Relaxed structures: I4/mmm In(001) on Fd-3m YNi2(100)

9 cells of In(001) on 4 of YNi2(100), with [010] along [011]; the film is strained by +1.2% and +1.2% in the plane and −2.4% along its normal. The learned potential PET-MAD placed the film on the substrate, for up to three pairs of terminations. DFT then relaxed up to 6 Å on each side of the interface, with the rest of the substrate held and the rest of the film rigid, and the same atoms of each slab alone.

The interface (In45Ni56Y28), relaxed in r2SCAN+rVV10:
129
Lattice="10.0423 0 0 0 10.0423 0 0 0 35.84" pbc="T T F"
Y 0.005 2.504 6.61
Y 5.027 2.504 6.61
Y 0.005 7.525 6.61
Y 5.027 7.525 6.61
Ni 2.513 3.778 7.649
Ni 7.534 3.778 7.649
Ni 2.513 8.799 7.649
Ni 7.534 8.799 7.649
Ni 2.514 1.234 7.653
Ni 7.535 1.234 7.653
Ni 2.514 6.255 7.653
Ni 7.535 6.255 7.653
Y 0 5.015 8.501
Y 5.022 5.015 8.501
Y 0 10.036 8.501
Y 5.022 10.036 8.501
Ni 1.228 2.509 9.286
Ni 3.79 2.509 9.287
Ni 6.25 2.509 9.286
Ni 8.811 2.509 9.287
Ni 1.228 7.53 9.286
Ni 3.79 7.53 9.287
Ni 6.25 7.53 9.286
Ni 8.811 7.53 9.287
Y 2.512 0 10.238
Y 7.533 0 10.238
Y 2.512 5.021 10.238
Y 7.533 5.021 10.238
Ni 0.001 1.257 11.096
Ni 5.022 1.257 11.096
Ni 0.001 3.762 11.094
Ni 5.022 3.762 11.094
Ni 0.001 6.278 11.096
Ni 5.022 6.278 11.096
Ni 0.001 8.783 11.094
Ni 5.022 8.783 11.094
Y 2.511 2.511 11.977
Y 7.532 2.511 11.977
Y 2.511 7.532 11.977
Y 7.532 7.532 11.977
Ni 1.255 0 12.864
Ni 3.766 0 12.864
Ni 6.276 0 12.864
Ni 8.787 0 12.864
Ni 1.255 5.021 12.864
Ni 3.766 5.021 12.864
Ni 6.276 5.021 12.864
Ni 8.787 5.021 12.864
Y 0.018 2.517 13.781
Y 5.004 2.518 13.78
Y 0.024 7.529 13.765
Y 4.997 7.529 13.765
Ni 2.512 1.224 14.602
Ni 2.512 3.786 14.602
Ni 2.51 6.254 14.62
Ni 7.534 6.293 14.586
Ni 2.51 8.801 14.612
Ni 7.534 8.788 14.585
Ni 7.534 1.262 14.653
Ni 7.534 3.76 14.653
Y 5.206 5.051 15.624
Y 9.861 5.052 15.625
Y 5.181 10.018 15.603
Y 9.886 10.016 15.607
Ni 1.295 2.501 16.309
Ni 3.73 2.502 16.31
Ni 1.266 7.526 16.344
Ni 3.754 7.525 16.339
Ni 6.325 7.545 16.322
Ni 8.741 7.545 16.328
Ni 6.258 2.512 16.384
Ni 8.811 2.512 16.384
Y 2.514 5.033 17.295
Y 2.514 10.012 17.319
Y 7.533 0.474 17.944
Y 7.535 4.513 17.987
Ni 5.077 6.336 18.041
Ni 9.989 6.332 18.047
Ni 5.056 8.735 18.032
Ni 10.008 8.735 18.043
Ni 0.159 1.303 18.095
Ni 4.87 1.304 18.096
Ni 0.174 3.688 18.096
Ni 4.854 3.689 18.096
In 7.527 7.498 18.713
In 2.521 7.496 19.028
In 2.518 2.518 19.109
In 6.04 2.549 20.114
In 9.031 2.539 20.113
In 0.644 5.127 20.196
In 4.418 5.141 20.198
In 0.648 9.87 20.221
In 4.448 9.86 20.224
In 7.594 9.236 21.197
In 7.575 4.665 21.951
In 5.55 7.18 22.038
In 9.626 7.186 22.047
In 2.551 1.46 22.085
In 2.565 8.343 22.281
In 2.543 4.535 22.445
In 5.793 1.316 22.68
In 9.377 1.326 22.682
In 0.888 3.035 24.697
In 4.235 3.035 24.697
In 7.583 3.035 24.697
In 0.888 6.382 24.697
In 4.235 6.382 24.697
In 7.583 6.382 24.697
In 0.888 9.729 24.697
In 4.235 9.729 24.697
In 7.583 9.729 24.697
In 2.562 1.353 26.997
In 5.909 1.353 26.997
In 9.257 1.353 26.997
In 2.562 4.7 26.997
In 5.909 4.7 26.997
In 9.257 4.7 26.997
In 2.562 8.047 26.997
In 5.909 8.047 26.997
In 9.257 8.047 26.997
In 0.888 3.031 29.32
In 4.236 3.031 29.32
In 7.583 3.031 29.32
In 0.888 6.378 29.32
In 4.236 6.378 29.32
In 7.583 6.378 29.32
In 0.888 9.726 29.32
In 4.236 9.726 29.32
In 7.583 9.726 29.32

The strained slab of I4/mmm In(001) alone (In45), relaxed in r2SCAN+rVV10:
45
Lattice="10.0423 0 0 0 10.0423 0 0 0 22.4" pbc="T T F"
In 0.887 3.091 6.397
In 4.234 3.091 6.397
In 7.582 3.091 6.397
In 0.887 6.438 6.397
In 4.234 6.438 6.397
In 7.582 6.438 6.397
In 0.887 9.786 6.397
In 4.234 9.786 6.397
In 7.582 9.786 6.397
In 2.561 1.417 8.826
In 5.908 1.417 8.826
In 9.256 1.417 8.826
In 2.561 4.764 8.826
In 5.908 4.764 8.826
In 9.256 4.764 8.826
In 2.561 8.112 8.826
In 5.908 8.112 8.826
In 9.256 8.112 8.826
In 0.888 3.091 11.2
In 4.235 3.091 11.2
In 7.583 3.091 11.2
In 0.888 6.439 11.2
In 4.235 6.439 11.2
In 7.583 6.439 11.2
In 0.888 9.786 11.2
In 4.235 9.786 11.2
In 7.583 9.786 11.2
In 2.562 1.409 13.5
In 5.909 1.409 13.5
In 9.257 1.409 13.5
In 2.562 4.757 13.5
In 5.909 4.757 13.5
In 9.257 4.757 13.5
In 2.562 8.104 13.5
In 5.909 8.104 13.5
In 9.257 8.104 13.5
In 0.888 3.088 15.823
In 4.236 3.088 15.823
In 7.583 3.088 15.823
In 0.888 6.435 15.823
In 4.236 6.435 15.823
In 7.583 6.435 15.823
In 0.888 9.783 15.823
In 4.236 9.783 15.823
In 7.583 9.783 15.823
